Relaxed surfaces of NiFe3 (Pm-3m)

Miller indices refer to the conventional cell with roughly a = 3.6 Å. A slab's termination, or an adsorbate's site, needn't be the most stable one. Unless it was free, the lattice is the bulk crystal's, which may come from another functional.

A (111) slab (15 Fe and 5 Ni atoms, net moment 46.7 μB), relaxed in r2SCAN:
20
Lattice="5.09 0 0 2.545 4.4081 0 0 0 22.452" pbc="T T F"
Fe 3.825 2.208 7.06
Fe 6.355 2.208 7.06
Fe 5.09 4.4 7.06
Ni 0 0 7.157
Ni 5.09 2.939 9.128
Fe 1.285 0.742 9.167
Fe 3.805 0.742 9.167
Fe 2.545 2.924 9.167
Ni 2.545 1.469 11.226
Fe 5.09 1.469 11.226
Fe 3.818 3.673 11.226
Fe 6.363 3.673 11.226
Ni 0 0 13.324
Fe 2.545 0.015 13.285
Fe 1.285 2.197 13.285
Fe 3.805 2.197 13.285
Ni 5.09 2.939 15.295
Fe 1.265 0.731 15.392
Fe 3.825 0.731 15.392
Fe 2.545 2.947 15.392

A (100) slab (9 Fe and 3 Ni atoms, net moment 28.4 μB), relaxed in r2SCAN with the first 4 atoms held:
12
Lattice="3.5992 0 0 0 3.5992 0 0 0 23.138" pbc="T T F"
Ni 0 0 10.669
Fe 1.8 1.8 10.669
Fe 1.8 0 12.469
Fe 0 1.8 12.469
Fe 1.8 1.8 6.991
Ni 0 0 7.146
Fe 1.8 0 8.843
Fe 0 1.8 8.843
Ni 0 0 14.26
Fe 1.8 1.8 14.279
Fe 1.8 0 16.057
Fe 0 1.8 16.057

A (110) slab (15 Fe and 5 Ni atoms, net moment 46.9 μB), relaxed in r2SCAN with the first 8 atoms held:
20
Lattice="3.5992 0 0 0 5.09 0 0 0 25.5925" pbc="T T F"
Fe 1.8 1.273 10.888
Fe 1.8 3.818 10.888
Ni 0 0 12.16
Fe 0 2.545 12.16
Fe 1.8 1.273 13.433
Fe 1.8 3.818 13.433
Fe 0 0 14.705
Ni 0 2.545 14.705
Fe 0 2.545 7.06
Ni 0 0 7.266
Fe 1.8 1.309 8.292
Fe 1.8 3.781 8.292
Fe 0 0 9.646
Ni 0 2.545 9.596
Fe 1.8 1.259 15.946
Fe 1.8 3.831 15.946
Fe 0 2.545 17.162
Ni 0 0 17.348
Fe 1.8 1.286 18.344
Fe 1.8 3.804 18.344

A (221) slab (54 Fe and 18 Ni atoms, net moment 168.6 μB), relaxed in r2SCAN:
72
Lattice="5.09 0 0 0 15.27 0 0 0 24.9376" pbc="T T F"
Fe 1.26 1.154 7.41
Fe 3.83 1.154 7.41
Fe 2.545 6.764 7.555
Ni 0 6.648 7.715
Fe 0 14.285 7.879
Ni 2.545 14.337 7.937
Fe 1.308 4.597 8.172
Fe 3.782 4.597 8.172
Fe 1.269 12.208 8.313
Fe 3.821 12.208 8.313
Fe 2.545 10.065 8.689
Ni 0 10.112 8.815
Ni 2.545 2.581 8.894
Fe 0 2.617 8.993
Fe 1.283 8.04 9.265
Fe 3.807 8.04 9.265
Fe 1.268 0.461 9.679
Fe 3.822 0.461 9.679
Ni 2.545 5.931 9.928
Fe 0 5.925 9.998
Fe 2.545 13.541 10.187
Ni 0 13.552 10.166
Fe 1.28 11.381 10.613
Fe 3.81 11.381 10.613
Fe 1.281 3.877 10.697
Fe 3.809 3.877 10.697
Fe 0 9.196 11.122
Ni 2.545 9.247 11.109
Ni 0 1.785 11.412
Fe 2.545 1.823 11.42
Fe 1.277 7.136 11.744
Fe 3.813 7.136 11.744
Fe 1.269 14.911 12.01
Fe 3.821 14.911 12.01
Ni 0 5.09 12.469
Fe 2.545 5.09 12.469
Fe 0 12.725 12.469
Ni 2.545 12.725 12.469
Fe 1.269 10.539 12.928
Fe 3.821 10.539 12.928
Fe 1.277 3.044 13.194
Fe 3.813 3.044 13.194
Ni 0 8.395 13.525
Fe 2.545 8.357 13.517
Ni 2.545 0.933 13.828
Fe 0 0.984 13.816
Fe 1.281 6.303 14.24
Fe 3.809 6.303 14.24
Fe 1.28 14.069 14.325
Fe 3.81 14.069 14.325
Ni 0 11.898 14.772
Fe 2.545 11.909 14.751
Fe 0 4.256 14.94
Ni 2.545 4.249 15.01
Fe 1.268 9.72 15.259
Fe 3.822 9.72 15.259
Fe 1.283 2.14 15.673
Fe 3.807 2.14 15.673
Fe 0 7.563 15.945
Ni 2.545 7.599 16.044
Ni 0 0.068 16.123
Fe 2.545 0.115 16.248
Fe 1.269 13.242 16.625
Fe 3.821 13.242 16.625
Fe 1.308 5.583 16.766
Fe 3.782 5.583 16.766
Ni 2.545 11.113 17.001
Fe 0 11.165 17.059
Ni 0 3.532 17.222
Fe 2.545 3.416 17.382
Fe 1.26 9.026 17.527
Fe 3.83 9.026 17.527

A (111) slab with O added as an adsorbate (45 Fe, 15 Ni and 1 O atoms, net moment 141.6 μB), relaxed in r2SCAN with the first 36 atoms held:
61
Lattice="7.635 4.4081 0 0 8.8162 0 0 0 22.452" pbc="T T F"
Fe 1.265 2.208 5.81
Fe 3.825 2.208 5.81
Fe 0 4.4 5.81
Fe 5.09 4.4 5.81
Fe 1.28 6.616 5.81
Fe 3.81 6.616 5.81
Fe 6.37 6.616 5.81
Fe 2.545 8.808 5.81
Fe 6.355 11.024 5.81
Ni 0 0 5.907
Ni 2.545 4.408 5.907
Ni 5.09 8.816 5.907
Fe 1.285 0.742 7.917
Ni 0 2.939 7.878
Fe 2.545 2.924 7.917
Ni 5.09 2.939 7.878
Fe 1.26 5.15 7.917
Fe 3.83 5.15 7.917
Fe 6.35 5.15 7.917
Fe 0 7.332 7.917
Ni 2.545 7.347 7.878
Fe 5.09 7.332 7.917
Fe 3.805 9.558 7.917
Fe 6.375 9.558 7.917
Fe 0 1.469 9.976
Ni 2.545 1.469 9.976
Fe 1.273 3.673 9.976
Fe 3.818 3.673 9.976
Fe 6.363 3.673 9.976
Ni 0 5.877 9.976
Fe 2.545 5.877 9.976
Ni 5.09 5.877 9.976
Fe 1.273 8.081 9.976
Fe 3.818 8.081 9.976
Fe 6.363 8.081 9.976
Fe 5.09 10.286 9.976
Fe 5.095 4.421 12.011
Fe 1.264 6.601 12.011
Fe 3.826 6.601 12.011
Fe 6.349 6.61 12.011
Fe 7.63 8.829 12.011
Fe 6.376 11.018 12.011
Ni 0.02 0.012 12.087
Fe 1.292 2.193 12.076
Fe 3.798 2.193 12.076
Ni 2.545 4.385 12.087
Fe 2.545 8.839 12.076
Ni 5.07 8.828 12.087
Ni 5.144 2.97 14.013
Ni 2.545 7.285 14.013
Ni 7.581 7.378 14.013
Fe 1.268 5.115 14.097
Fe 3.823 5.115 14.097
Fe 6.384 5.161 14.097
Fe 0.026 7.356 14.097
Fe 5.064 7.356 14.097
Fe 6.341 9.569 14.097
Fe 1.227 0.709 14.236
Fe 2.545 2.991 14.236
Fe 3.863 9.525 14.236
O 2.545 1.47 15.332

A (111) slab with O added as an adsorbate (45 Fe, 15 Ni and 1 O atoms, net moment 141.6 μB), relaxed in r2SCAN with the first 36 atoms held:
61
Lattice="7.635 4.4081 0 0 8.8162 0 0 0 22.452" pbc="T T F"
Fe 1.265 2.208 5.81
Fe 3.825 2.208 5.81
Fe 0 4.4 5.81
Fe 5.09 4.4 5.81
Fe 1.28 6.616 5.81
Fe 3.81 6.616 5.81
Fe 6.37 6.616 5.81
Fe 2.545 8.808 5.81
Fe 6.355 11.024 5.81
Ni 0 0 5.907
Ni 2.545 4.408 5.907
Ni 5.09 8.816 5.907
Fe 1.285 0.742 7.917
Ni 0 2.939 7.878
Fe 2.545 2.924 7.917
Ni 5.09 2.939 7.878
Fe 1.26 5.15 7.917
Fe 3.83 5.15 7.917
Fe 6.35 5.15 7.917
Fe 0 7.332 7.917
Ni 2.545 7.347 7.878
Fe 5.09 7.332 7.917
Fe 3.805 9.558 7.917
Fe 6.375 9.558 7.917
Fe 0 1.469 9.976
Ni 2.545 1.469 9.976
Fe 1.273 3.673 9.976
Fe 3.818 3.673 9.976
Fe 6.363 3.673 9.976
Ni 0 5.877 9.976
Fe 2.545 5.877 9.976
Ni 5.09 5.877 9.976
Fe 1.273 8.081 9.976
Fe 3.818 8.081 9.976
Fe 6.363 8.081 9.976
Fe 5.09 10.286 9.976
Fe 3.819 2.205 12.022
Fe 0 4.406 12.022
Ni 2.545 4.408 12.044
Fe 3.816 6.613 12.022
Ni 5.09 8.816 12.044
Ni 0 0 12.144
Fe 1.29 2.172 12.052
Fe 5.109 4.439 12.052
Fe 1.236 6.613 12.052
Fe 6.345 6.58 12.052
Fe 2.526 8.847 12.052
Fe 6.399 11.021 12.052
Ni 5.063 2.923 14.013
Ni 0 2.97 14.013
Ni 2.572 7.331 14.013
Fe 2.541 2.953 14.105
Fe 1.287 5.139 14.105
Fe 3.807 5.132 14.105
Fe 5.094 7.361 14.105
Fe 3.828 9.54 14.105
Fe 6.348 9.547 14.105
Fe 1.3 0.751 14.286
Fe 6.335 5.159 14.286
Fe 0 7.315 14.286
O 0 0 15.416

A (111) slab (45 Fe and 15 Ni atoms, net moment 142.1 μB), relaxed in r2SCAN with the first 36 atoms held:
60
Lattice="7.635 4.4081 0 0 8.8162 0 0 0 22.452" pbc="T T F"
Fe 1.265 2.208 5.81
Fe 3.825 2.208 5.81
Fe 0 4.4 5.81
Fe 5.09 4.4 5.81
Fe 1.28 6.616 5.81
Fe 3.81 6.616 5.81
Fe 6.37 6.616 5.81
Fe 2.545 8.808 5.81
Fe 6.355 11.024 5.81
Ni 0 0 5.907
Ni 2.545 4.408 5.907
Ni 5.09 8.816 5.907
Fe 1.285 0.742 7.917
Ni 0 2.939 7.878
Fe 2.545 2.924 7.917
Ni 5.09 2.939 7.878
Fe 1.26 5.15 7.917
Fe 3.83 5.15 7.917
Fe 6.35 5.15 7.917
Fe 0 7.332 7.917
Ni 2.545 7.347 7.878
Fe 5.09 7.332 7.917
Fe 3.805 9.558 7.917
Fe 6.375 9.558 7.917
Fe 0 1.469 9.976
Ni 2.545 1.469 9.976
Fe 1.273 3.673 9.976
Fe 3.818 3.673 9.976
Fe 6.363 3.673 9.976
Ni 0 5.877 9.976
Fe 2.545 5.877 9.976
Ni 5.09 5.877 9.976
Fe 1.273 8.081 9.976
Fe 3.818 8.081 9.976
Fe 6.363 8.081 9.976
Fe 5.09 10.286 9.976
Fe 5.097 4.423 12.035
Fe 1.263 6.599 12.035
Fe 3.827 6.599 12.035
Fe 6.346 6.611 12.035
Fe 7.628 8.831 12.035
Fe 6.379 11.019 12.035
Ni 0.005 0.003 12.081
Fe 1.283 2.198 12.052
Fe 3.807 2.198 12.052
Ni 2.545 4.403 12.081
Fe 2.545 8.829 12.052
Ni 5.085 8.819 12.081
Ni 5.113 2.952 14.048
Ni 2.545 7.321 14.048
Ni 7.612 7.36 14.048
Fe 1.267 5.11 14.147
Fe 3.823 5.11 14.147
Fe 6.389 5.164 14.147
Fe 0.031 7.359 14.147
Fe 5.059 7.359 14.147
Fe 6.337 9.572 14.147
Fe 1.272 0.734 14.162
Fe 2.545 2.939 14.162
Fe 3.818 9.551 14.162
